Relaxed surfaces of OLi2 (Fm-3m)

Miller indices refer to the conventional cell with roughly a = 4.6 Å. A slab's termination, or an adsorbate's site, needn't be the most stable one. Unless it was free, the lattice is the bulk crystal's, which may come from another functional.

A (110) slab (40 Li and 20 O atoms), relaxed in r2SCAN+rVV10:
60
Lattice="3.2334 0 0 0 9.1455 0 0 0 30.227" pbc="T T F"
Li 1.617 1.095 7.069
Li 1.617 8.05 7.069
O 0 0 7.159
Li 0 1.099 8.681
O 1.617 2.268 8.678
Li 0 3.269 8.658
Li 0 5.876 8.658
O 1.617 6.878 8.678
Li 0 8.046 8.681
Li 1.617 3.435 10.231
O 0 4.573 10.173
Li 1.617 5.711 10.231
O 0 0 10.321
Li 1.617 1.138 10.291
Li 1.617 8.007 10.291
Li 0 1.145 11.894
O 1.617 2.303 11.883
Li 0 3.427 11.863
Li 0 5.719 11.863
O 1.617 6.842 11.883
Li 0 8 11.894
O 0 0 13.506
Li 1.617 1.146 13.502
Li 1.617 3.432 13.49
O 0 4.573 13.484
Li 1.617 5.713 13.49
Li 1.617 8 13.502
Li 0 1.144 15.114
O 1.617 2.29 15.114
Li 0 3.429 15.114
Li 0 5.716 15.114
O 1.617 6.855 15.114
Li 0 8.002 15.114
O 0 0 16.721
Li 1.617 1.146 16.725
Li 1.617 3.432 16.737
O 0 4.573 16.743
Li 1.617 5.713 16.737
Li 1.617 8 16.725
Li 0 1.145 18.333
O 1.617 2.303 18.344
O 1.617 6.842 18.344
Li 0 8 18.333
Li 0 3.427 18.364
Li 0 5.719 18.364
O 0 0 19.906
Li 1.617 1.138 19.936
Li 1.617 8.007 19.936
Li 1.617 3.435 19.996
Li 1.617 5.711 19.996
O 0 4.573 20.054
Li 0 1.099 21.546
O 1.617 2.268 21.549
O 1.617 6.878 21.549
Li 0 8.046 21.546
Li 0 3.269 21.569
Li 0 5.876 21.569
O 0 0 23.068
Li 1.617 1.095 23.158
Li 1.617 8.05 23.158

A (110) slab (20 Li and 10 O atoms), relaxed in r2SCAN+rVV10:
30
Lattice="3.2334 0 0 0 4.5727 0 0 0 28.6103" pbc="T T F"
O 0 0 7.145
Li 1.617 1.036 7.072
Li 1.617 3.537 7.072
O 1.617 2.286 8.609
Li 0 1.147 8.662
Li 0 3.425 8.662
O 0 0 10.286
Li 1.617 1.139 10.267
Li 1.617 3.434 10.267
Li 0 1.142 11.885
O 1.617 2.286 11.877
Li 0 3.43 11.885
O 0 0 13.501
Li 1.617 1.143 13.497
Li 1.617 3.43 13.497
Li 0 1.144 15.113
O 1.617 2.286 15.109
Li 0 3.429 15.113
O 0 0 16.733
Li 1.617 1.144 16.725
Li 1.617 3.429 16.725
Li 0 1.148 18.343
O 1.617 2.286 18.325
Li 0 3.425 18.343
Li 1.617 1.139 19.948
Li 1.617 3.434 19.948
O 0 0 20.001
Li 0 1.25 21.538
O 1.617 2.286 21.465
Li 0 3.323 21.538

A (110) slab (56 Li and 28 O atoms), relaxed in r2SCAN+rVV10 with the first 18 atoms held:
84
Lattice="3.2334 0 0 0 9.1455 0 0 0 36.6939" pbc="T T F"
O 0 0 16.73
Li 1.617 1.143 16.73
Li 1.617 3.43 16.73
O 0 4.573 16.73
Li 1.617 5.716 16.73
Li 1.617 8.002 16.73
Li 0 1.143 18.347
O 1.617 2.286 18.347
Li 0 3.43 18.347
Li 0 5.716 18.347
O 1.617 6.859 18.347
Li 0 8.002 18.347
O 0 0 19.964
Li 1.617 1.143 19.964
Li 1.617 3.43 19.964
O 0 4.573 19.964
Li 1.617 5.716 19.964
Li 1.617 8.002 19.964
Li 1.617 1.096 7.077
Li 1.617 8.049 7.077
O 0 0 7.168
Li 0 1.098 8.69
O 1.617 2.267 8.686
Li 0 3.269 8.666
Li 0 5.876 8.666
O 1.617 6.879 8.686
Li 0 8.047 8.69
Li 1.617 3.435 10.239
O 0 4.573 10.179
Li 1.617 5.711 10.239
O 0 0 10.328
Li 1.617 1.138 10.298
Li 1.617 8.007 10.298
Li 0 1.145 11.9
O 1.617 2.303 11.888
Li 0 3.427 11.869
Li 0 5.719 11.869
O 1.617 6.843 11.888
Li 0 8 11.9
O 0 0 13.511
Li 1.617 1.146 13.506
Li 1.617 3.432 13.494
O 0 4.573 13.486
Li 1.617 5.713 13.494
Li 1.617 8 13.506
Li 0 1.144 15.117
O 1.617 2.289 15.116
Li 0 3.429 15.114
Li 0 5.716 15.114
O 1.617 6.856 15.116
Li 0 8.001 15.117
Li 0 1.144 21.577
O 1.617 2.289 21.578
Li 0 3.429 21.58
Li 0 5.716 21.58
O 1.617 6.856 21.578
Li 0 8.001 21.577
O 0 0 23.183
Li 1.617 1.146 23.188
Li 1.617 3.432 23.2
O 0 4.573 23.208
Li 1.617 5.713 23.2
Li 1.617 8 23.188
Li 0 1.145 24.794
O 1.617 2.303 24.806
Li 0 3.427 24.825
Li 0 5.719 24.825
O 1.617 6.843 24.806
Li 0 8 24.794
O 0 0 26.366
Li 1.617 1.138 26.396
Li 1.617 8.007 26.396
Li 1.617 3.435 26.455
O 0 4.573 26.515
Li 1.617 5.711 26.455
Li 0 1.098 28.004
O 1.617 2.267 28.008
Li 0 3.269 28.028
Li 0 5.876 28.028
O 1.617 6.879 28.008
Li 0 8.047 28.004
O 0 0 29.526
Li 1.617 1.096 29.617
Li 1.617 8.049 29.617
